Relaxed structures: CaMgHf2P4

Shear strain was applied to CaMgHf2P4 between [110] and [001]. The strain is the decrease of the right angle between them, in hundredths of a radian. Only the atoms relaxed in the strained cells.

CaMgHf2P4 (P4/mmm), relaxed in LDA (our DFT code):
{"group": "P4/mmm", "cell": {"a": 5.273, "c": 5.249}, "sites": [["Ca", "1b", 0, 0, 0.5], ["Hf", "2f", 0, 0.5, 0], ["Mg", "1d", 0.5, 0.5, 0.5], ["P", "1a", 0, 0, 0], ["P", "1c", 0.5, 0.5, 0], ["P", "2e", 0, 0.5, 0.5]]}

CaMgHf2P4 (P4/mmm), relaxed in LAK (VASP):
{"group": "P4/mmm", "cell": {"a": 5.418, "c": 5.359}, "sites": [["Ca", "1b", 0, 0, 0.5], ["Hf", "2f", 0, 0.5, 0], ["Mg", "1d", 0.5, 0.5, 0.5], ["P", "1a", 0, 0, 0], ["P", "1c", 0.5, 0.5, 0], ["P", "2e", 0, 0.5, 0.5]]}

CaMgHf2P4 (P4/mmm), +2.25% shear strain between [110] and [001], relaxed in r2SCAN (our DFT code):
{"group": "C2/m", "cell": {"a": 7.613, "b": 7.612, "c": 5.334, "beta": 91.29}, "sites": [["Ca", "2c", 0, 0, 0.5], ["Hf", "4e", 0.25, 0.25, 0], ["Mg", "2d", 0, 0.5, 0.5], ["P", "2a", 0, 0, 0], ["P", "2b", 0, 0.5, 0], ["P", "4f", 0.25, 0.25, 0.5]]}

CaMgHf2P4 (P4/mmm), +2.25% shear strain between [110] and [001], relaxed in PBE (VASP):
{"group": "C2/m", "cell": {"a": 7.611, "b": 7.611, "c": 5.345, "beta": 91.29}, "sites": [["Ca", "2c", 0, 0, 0.5], ["Hf", "4e", 0.25, 0.25, 0], ["Mg", "2d", 0, 0.5, 0.5], ["P", "2a", 0, 0, 0], ["P", "2b", 0, 0.5, 0], ["P", "4f", 0.25, 0.25, 0.5]]}

CaMgHf2P4 (P4/mmm), +2.25% shear strain between [110] and [001], relaxed in LDA (our DFT code):
{"group": "C2/m", "cell": {"a": 7.457, "b": 7.457, "c": 5.25, "beta": 91.29}, "sites": [["Ca", "2c", 0, 0, 0.5], ["Hf", "4e", 0.25, 0.25, 0], ["Mg", "2d", 0, 0.5, 0.5], ["P", "2a", 0, 0, 0], ["P", "2b", 0, 0.5, 0], ["P", "4f", 0.25, 0.25, 0.5]]}

CaMgHf2P4 (P4/mmm), +4.5% shear strain between [110] and [001], relaxed in r2SCAN (our DFT code):
{"group": "C2/m", "cell": {"a": 7.614, "b": 7.612, "c": 5.335, "beta": 92.58}, "sites": [["Ca", "2c", 0, 0, 0.5], ["Hf", "4e", 0.25, 0.25, 0], ["Mg", "2d", 0, 0.5, 0.5], ["P", "2a", 0, 0, 0], ["P", "2b", 0, 0.5, 0], ["P", "4f", 0.25, 0.25, 0.5]]}

CaMgHf2P4 (P4/mmm), +4.5% shear strain between [110] and [001], relaxed in PBE (VASP):
{"group": "C2/m", "cell": {"a": 7.613, "b": 7.611, "c": 5.346, "beta": 92.58}, "sites": [["Ca", "2c", 0, 0, 0.5], ["Hf", "4e", 0.25, 0.25, 0], ["Mg", "2d", 0, 0.5, 0.5], ["P", "2a", 0, 0, 0], ["P", "2b", 0, 0.5, 0], ["P", "4f", 0.25, 0.25, 0.5]]}

CaMgHf2P4 (P4/mmm), +4.5% shear strain between [110] and [001], relaxed in LDA (our DFT code):
{"group": "C2/m", "cell": {"a": 7.459, "b": 7.457, "c": 5.251, "beta": 92.58}, "sites": [["Ca", "2c", 0, 0, 0.5], ["Hf", "4e", 0.25, 0.25, 0], ["Mg", "2d", 0, 0.5, 0.5], ["P", "2a", 0, 0, 0], ["P", "2b", 0, 0.5, 0], ["P", "4f", 0.25, 0.25, 0.5]]}

CaMgHf2P4 (P4/mmm), +6.75% shear strain between [110] and [001], relaxed in r2SCAN (our DFT code):
{"group": "C2/m", "cell": {"a": 7.617, "b": 7.612, "c": 5.337, "beta": 93.87}, "sites": [["Ca", "2c", 0, 0, 0.5], ["Hf", "4e", 0.25, 0.25, 0], ["Mg", "2d", 0, 0.5, 0.5], ["P", "2a", 0, 0, 0], ["P", "2b", 0, 0.5, 0], ["P", "4f", 0.25, 0.25, 0.5]]}

CaMgHf2P4 (P4/mmm), +6.75% shear strain between [110] and [001], relaxed in PBE (VASP):
{"group": "C2/m", "cell": {"a": 7.615, "b": 7.611, "c": 5.348, "beta": 93.87}, "sites": [["Ca", "2c", 0, 0, 0.5], ["Hf", "4e", 0.25, 0.25, 0], ["Mg", "2d", 0, 0.5, 0.5], ["P", "2a", 0, 0, 0], ["P", "2b", 0, 0.5, 0], ["P", "4f", 0.25, 0.25, 0.5]]}

CaMgHf2P4 (P4/mmm), +6.75% shear strain between [110] and [001], relaxed in LDA (our DFT code):
{"group": "C2/m", "cell": {"a": 7.461, "b": 7.457, "c": 5.252, "beta": 93.87}, "sites": [["Ca", "2c", 0, 0, 0.5], ["Hf", "4e", 0.25, 0.25, 0], ["Mg", "2d", 0, 0.5, 0.5], ["P", "2a", 0, 0, 0], ["P", "2b", 0, 0.5, 0], ["P", "4f", 0.25, 0.25, 0.5]]}

CaMgHf2P4 (P4/mmm), +6.75% shear strain between [110] and [001], relaxed in LAK (VASP):
{"group": "C2/m", "cell": {"a": 7.666, "b": 7.661, "c": 5.362, "beta": 93.87}, "sites": [["Ca", "2c", 0, 0, 0.5], ["Hf", "4e", 0.25, 0.25, 0], ["Mg", "2d", 0, 0.5, 0.5], ["P", "2a", 0, 0, 0], ["P", "2b", 0, 0.5, 0], ["P", "4f", 0.25, 0.25, 0.5]]}
